Relaxed structures from a DFT study of a free-standing (100) film of 7 cation layers cut from polar orthorhombic (Pca21) HfO2; polar axis c, bare

They can include metastable forms, forms that only their symmetry keeps from distorting, and reference structures, such as a clean host or a free molecule. Many lattices were held, and may come from another functional. Learned potentials proposed many of the starting structures, and made any amorphous part.

A film (14 Hf and 28 O atoms), relaxed in r2SCAN+rVV10:
42
Lattice="5.0147 0 0 0 5.0381 0 0 0 31.9" pbc="T T F"
O 2.477 2.497 7.02
O 0.028 0.154 7.216
Hf 1.293 3.777 7.956
Hf 3.716 1.328 8.135
O 4.789 2.884 8.828
O 2.402 0.004 9.068
O 2.38 2.539 9.604
O 4.757 0.446 9.937
Hf 3.697 3.802 10.537
Hf 1.313 1.303 10.851
O 0.312 3.035 11.44
O 2.669 0.025 11.833
O 2.685 2.552 12.167
O 0.321 0.543 12.608
Hf 1.335 3.805 13.164
Hf 3.681 1.296 13.49
O 4.68 3.077 14.046
O 2.324 0.033 14.51
O 2.32 2.553 14.763
O 4.676 0.566 15.24
Hf 3.68 3.81 15.785
Hf 1.336 1.291 16.116
O 0.34 3.085 16.661
O 2.696 0.035 17.138
O 2.692 2.552 17.391
O 0.336 0.558 17.855
Hf 1.335 3.815 18.41
Hf 3.681 1.286 18.736
O 4.695 3.062 19.293
O 2.331 0.033 19.733
O 2.348 2.544 20.068
O 4.705 0.516 20.46
Hf 3.703 3.823 21.05
Hf 1.319 1.284 21.364
O 0.259 2.966 21.964
O 2.637 0.021 22.296
O 2.614 2.524 22.833
O 0.228 0.366 23.073
Hf 1.3 3.849 23.765
Hf 3.723 1.259 23.944
O 4.988 2.675 24.685
O 2.539 5.019 24.88
